Relaxed surfaces of ThSi2Ru4P2Cs3 (P4/nmm)

Miller indices refer to the conventional cell with roughly a = 5.9 Å, c = 23.5 Å. A slab's termination, or an adsorbate's site, needn't be the most stable one. Unless it was free, the lattice is the bulk crystal's, which may come from another functional.

A (001) slab with CsP2Ru4Si2Th beyond the crystal's formula (Cs22P16Ru32Si16Th8), relaxed in r2SCAN+rVV10:
94
Lattice="8.301 0 0 0 8.301 0 0 0 67.1796" pbc="T T F"
Cs 2.075 0 11.392
Cs 4.154 2.079 16.049
Cs 8.298 2.079 16.049
Cs 4.154 6.222 16.049
Cs 8.298 6.222 16.049
P 2.075 0 18.19
P 6.226 0 18.191
P 2.075 4.151 18.191
P 6.226 4.151 18.192
Ru 0 0 19.236
Ru 4.15 0 19.236
Ru 2.075 2.075 19.236
Ru 6.226 2.075 19.236
Ru 0 4.151 19.236
Ru 4.15 4.151 19.236
Ru 2.075 6.226 19.236
Ru 6.226 6.226 19.236
Si 0 2.075 20.374
Si 4.15 2.075 20.374
Si 0 6.226 20.374
Si 4.15 6.226 20.374
Th 2.075 0 21.665
Th 6.226 0 21.664
Th 2.075 4.151 21.664
Th 6.226 4.151 21.664
Si 0 2.075 22.954
Si 4.151 2.075 22.954
Si 0 6.226 22.954
Si 4.151 6.226 22.954
Ru 0 0 24.092
Ru 4.15 0 24.092
Ru 2.075 2.075 24.092
Ru 6.226 2.076 24.092
Ru 0 4.151 24.092
Ru 4.151 4.151 24.092
Ru 2.075 6.226 24.092
Ru 6.226 6.225 24.092
P 2.075 0 25.138
P 6.226 0 25.135
P 2.075 4.151 25.135
P 6.226 4.151 25.139
Cs 0 2.075 27.281
Cs 4.151 2.075 27.281
Cs 0 6.226 27.281
Cs 4.151 6.226 27.281
Cs 2.075 0 31.888
Cs 6.226 4.151 31.888
Cs 6.226 0 35.291
Cs 2.075 4.151 35.291
Cs 0 2.075 39.899
Cs 4.151 2.075 39.899
Cs 0 6.226 39.899
Cs 4.151 6.226 39.899
P 2.075 0 42.045
P 6.226 0 42.041
P 2.075 4.151 42.041
P 6.226 4.151 42.045
Ru 0 0 43.088
Ru 4.151 0 43.088
Ru 2.075 2.076 43.088
Ru 6.226 2.075 43.088
Ru 0 4.151 43.088
Ru 4.15 4.151 43.088
Ru 2.075 6.225 43.088
Ru 6.226 6.226 43.088
Si 0 2.075 44.226
Si 4.151 2.075 44.226
Si 0 6.226 44.226
Si 4.151 6.226 44.226
Th 2.075 0 45.516
Th 6.226 0 45.516
Th 2.075 4.151 45.515
Th 6.226 4.151 45.515
Si 0 2.075 46.806
Si 4.15 2.075 46.806
Si 0 6.226 46.806
Si 4.15 6.226 46.806
Ru 0 0 47.944
Ru 4.15 0 47.944
Ru 2.075 2.075 47.944
Ru 6.226 2.076 47.944
Ru 0 4.151 47.944
Ru 4.15 4.151 47.944
Ru 2.075 6.226 47.944
Ru 6.226 6.225 47.944
P 2.075 0 48.989
P 6.226 0 48.988
P 2.075 4.151 48.989
P 6.226 4.151 48.989
Cs 4.154 2.072 51.131
Cs 8.298 2.072 51.131
Cs 4.154 6.229 51.131
Cs 8.298 6.229 51.131
Cs 2.075 4.151 55.788

A (001) slab with Cs8 beyond the crystal's formula (Cs20P8Ru16Si8Th4), relaxed in r2SCAN+rVV10:
56
Lattice="5.8697 0 0 0 11.7394 0 0 0 52.6058" pbc="T T F"
Cs 1.467 6.974 8.29
Cs 4.402 1.048 8.834
Cs 1.467 3.992 12.507
Cs 1.467 9.91 12.543
Cs 4.402 1.094 16.035
Cs 4.402 6.946 16.032
Cs 1.467 1.471 20.682
Cs 4.402 4.397 20.686
Cs 1.467 7.341 20.682
Cs 4.402 10.267 20.685
P 4.402 1.467 22.829
P 1.467 4.402 22.832
P 4.402 7.337 22.829
P 1.467 10.272 22.831
Ru 0 0 23.875
Ru 2.935 0 23.875
Ru 0 2.934 23.875
Ru 2.935 2.934 23.875
Ru 0 5.87 23.875
Ru 2.935 5.87 23.875
Ru 0 8.804 23.875
Ru 2.935 8.804 23.875
Si 1.467 1.467 25.013
Si 4.402 4.402 25.013
Si 1.467 7.337 25.013
Si 4.402 10.272 25.013
Th 4.402 1.467 26.303
Th 1.467 4.402 26.303
Th 4.402 7.337 26.303
Th 1.467 10.272 26.303
Si 1.467 1.467 27.593
Si 4.402 4.402 27.593
Si 1.467 7.337 27.593
Si 4.402 10.272 27.593
Ru 0 0 28.731
Ru 2.935 0 28.731
Ru 0 2.935 28.731
Ru 2.935 2.935 28.731
Ru 0 5.87 28.731
Ru 2.935 5.87 28.731
Ru 0 8.805 28.731
Ru 2.935 8.805 28.731
P 4.402 1.467 29.774
P 1.467 4.403 29.777
P 4.402 7.337 29.774
P 1.467 10.272 29.777
Cs 1.467 1.473 31.921
Cs 4.402 4.399 31.924
Cs 1.467 7.343 31.92
Cs 4.402 10.268 31.923
Cs 1.467 4.793 36.574
Cs 1.467 10.645 36.571
Cs 4.402 1.83 40.063
Cs 4.402 7.747 40.098
Cs 1.467 10.691 43.772
Cs 4.402 4.765 44.316

A (001) slab with Cs2 beyond the crystal's formula (Cs8P4Ru8Si4Th2), relaxed in r2SCAN+rVV10:
26
Lattice="5.8697 0 0 0 5.8697 0 0 0 43.4518" pbc="T T F"
Cs 1.467 1.467 7.629
Cs 4.402 4.402 11.34
Cs 4.402 1.467 16.101
Cs 1.467 4.402 16.101
P 1.467 1.467 18.256
P 4.402 4.402 18.254
Ru 0 0 19.298
Ru 2.935 0 19.298
Ru 0 2.935 19.298
Ru 2.935 2.935 19.298
Si 4.402 1.467 20.437
Si 1.467 4.402 20.437
Th 1.467 1.467 21.725
Th 4.402 4.402 21.726
Si 4.402 1.467 23.015
Si 1.467 4.402 23.015
Ru 0 0 24.154
Ru 2.935 0 24.154
Ru 0 2.935 24.154
Ru 2.935 2.935 24.154
P 1.467 1.467 25.198
P 4.402 4.402 25.196
Cs 4.402 1.467 27.351
Cs 1.467 4.402 27.351
Cs 1.467 1.467 32.111
Cs 4.402 4.402 35.823

A (001) slab with Cs10 beyond the crystal's formula (Cs22P8Ru16Si8Th4), relaxed in r2SCAN+rVV10:
58
Lattice="5.8697 0 0 0 11.7394 0 0 0 52.6058" pbc="T T F"
Cs 4.402 10.613 6.611
Cs 1.467 6.15 7.816
Cs 4.402 2.309 10.155
Cs 1.467 9.934 11.746
Cs 1.467 5.014 13.402
Cs 4.402 1.406 15.823
Cs 4.402 8.066 16.223
Cs 1.467 1.463 20.67
Cs 4.402 4.401 20.664
Cs 1.467 7.333 20.687
Cs 4.402 10.283 20.704
P 4.402 1.468 22.829
P 1.467 4.402 22.827
P 4.402 7.336 22.827
P 1.467 10.272 22.834
Ru 0 0 23.876
Ru 2.935 0 23.876
Ru 0 2.935 23.872
Ru 2.935 2.935 23.872
Ru 0 5.869 23.872
Ru 2.935 5.869 23.872
Ru 0 8.803 23.876
Ru 2.935 8.803 23.876
Si 1.467 1.469 25.013
Si 4.402 4.402 25.011
Si 1.467 7.335 25.012
Si 4.402 10.271 25.013
Th 4.402 1.468 26.303
Th 1.467 4.404 26.303
Th 4.402 7.335 26.303
Th 1.467 10.271 26.303
Si 1.467 1.468 27.592
Si 4.402 4.405 27.593
Si 1.467 7.337 27.595
Si 4.402 10.271 27.593
Ru 0 0 28.73
Ru 2.935 0 28.73
Ru 0 2.936 28.73
Ru 2.935 2.936 28.73
Ru 0 5.87 28.733
Ru 2.935 5.87 28.733
Ru 0 8.804 28.733
Ru 2.935 8.804 28.733
P 4.402 1.468 29.772
P 1.467 4.403 29.779
P 4.402 7.338 29.778
P 1.467 10.272 29.777
Cs 1.467 1.457 31.901
Cs 4.402 4.406 31.919
Cs 1.467 7.338 31.942
Cs 4.402 10.276 31.935
Cs 1.467 3.674 36.383
Cs 1.467 10.334 36.783
Cs 4.402 6.726 39.203
Cs 4.402 1.805 40.86
Cs 1.467 9.431 42.45
Cs 4.402 5.59 44.79
Cs 1.467 1.126 45.995

A (001) slab with Cs6 beyond the crystal's formula (Cs18P8Ru16Si8Th4), relaxed in r2SCAN+rVV10:
54
Lattice="5.8697 0 0 0 11.7394 0 0 0 52.6058" pbc="T T F"
Cs 1.467 7.29 8.372
Cs 1.467 10.397 12.419
Cs 1.467 4.221 12.462
Cs 4.402 7.315 15.918
Cs 4.402 1.45 16.114
Cs 1.467 1.467 20.688
Cs 4.402 4.406 20.684
Cs 1.467 7.338 20.679
Cs 4.402 10.268 20.683
P 4.402 1.467 22.829
P 1.467 4.402 22.831
P 4.402 7.337 22.828
P 1.467 10.272 22.832
Ru 0 0 23.875
Ru 2.935 0 23.875
Ru 0 2.935 23.875
Ru 2.935 2.935 23.875
Ru 0 5.87 23.874
Ru 2.935 5.87 23.874
Ru 0 8.804 23.875
Ru 2.935 8.804 23.875
Si 1.467 1.468 25.013
Si 4.402 4.402 25.013
Si 1.467 7.337 25.013
Si 4.402 10.272 25.013
Th 4.402 1.467 26.303
Th 1.467 4.402 26.303
Th 4.402 7.337 26.303
Th 1.467 10.272 26.303
Si 1.467 1.468 27.593
Si 4.402 4.402 27.593
Si 1.467 7.337 27.593
Si 4.402 10.272 27.593
Ru 0 0 28.731
Ru 2.935 0 28.731
Ru 0 2.935 28.731
Ru 2.935 2.935 28.731
Ru 0 5.869 28.731
Ru 2.935 5.869 28.731
Ru 0 8.805 28.731
Ru 2.935 8.805 28.731
P 4.402 1.467 29.774
P 1.467 4.402 29.777
P 4.402 7.337 29.775
P 1.467 10.272 29.777
Cs 1.467 1.472 31.922
Cs 4.402 4.401 31.927
Cs 1.467 7.333 31.922
Cs 4.402 10.272 31.918
Cs 1.467 10.289 36.492
Cs 1.467 4.424 36.688
Cs 4.402 7.518 40.144
Cs 4.402 1.342 40.186
Cs 4.402 4.45 44.233

A (001) slab with Cs2 beyond the crystal's formula (Cs14P8Ru16Si8Th4), relaxed in r2SCAN+rVV10:
50
Lattice="5.8697 0 0 0 11.7394 0 0 0 43.4518" pbc="T T F"
Cs 1.467 10.093 7.755
Cs 4.402 1.284 11.333
Cs 4.402 7.143 11.324
Cs 1.467 1.47 16.099
Cs 4.402 4.4 16.101
Cs 1.467 7.338 16.098
Cs 4.402 10.269 16.097
P 4.402 1.467 18.253
P 1.467 4.402 18.255
P 4.402 7.337 18.253
P 1.467 10.272 18.254
Ru 0 0 19.298
Ru 2.935 0 19.298
Ru 0 2.935 19.298
Ru 2.935 2.935 19.298
Ru 0 5.87 19.298
Ru 2.935 5.87 19.298
Ru 0 8.804 19.298
Ru 2.935 8.804 19.298
Si 1.467 1.467 20.436
Si 4.402 4.402 20.436
Si 1.467 7.337 20.436
Si 4.402 10.272 20.436
Th 4.402 1.468 21.726
Th 1.467 4.403 21.725
Th 4.402 7.337 21.726
Th 1.467 10.272 21.726
Si 1.467 1.468 23.016
Si 4.402 4.402 23.016
Si 1.467 7.337 23.016
Si 4.402 10.272 23.016
Ru 0 0 24.154
Ru 2.935 0 24.154
Ru 0 2.935 24.154
Ru 2.935 2.935 24.154
Ru 0 5.869 24.154
Ru 2.935 5.869 24.154
Ru 0 8.805 24.154
Ru 2.935 8.805 24.154
P 4.402 1.468 25.197
P 1.467 4.402 25.199
P 4.402 7.337 25.196
P 1.467 10.273 25.199
Cs 1.467 1.47 27.354
Cs 4.402 4.401 27.354
Cs 1.467 7.34 27.35
Cs 4.402 10.269 27.353
Cs 1.467 4.597 32.128
Cs 1.467 10.456 32.119
Cs 4.402 1.646 35.697
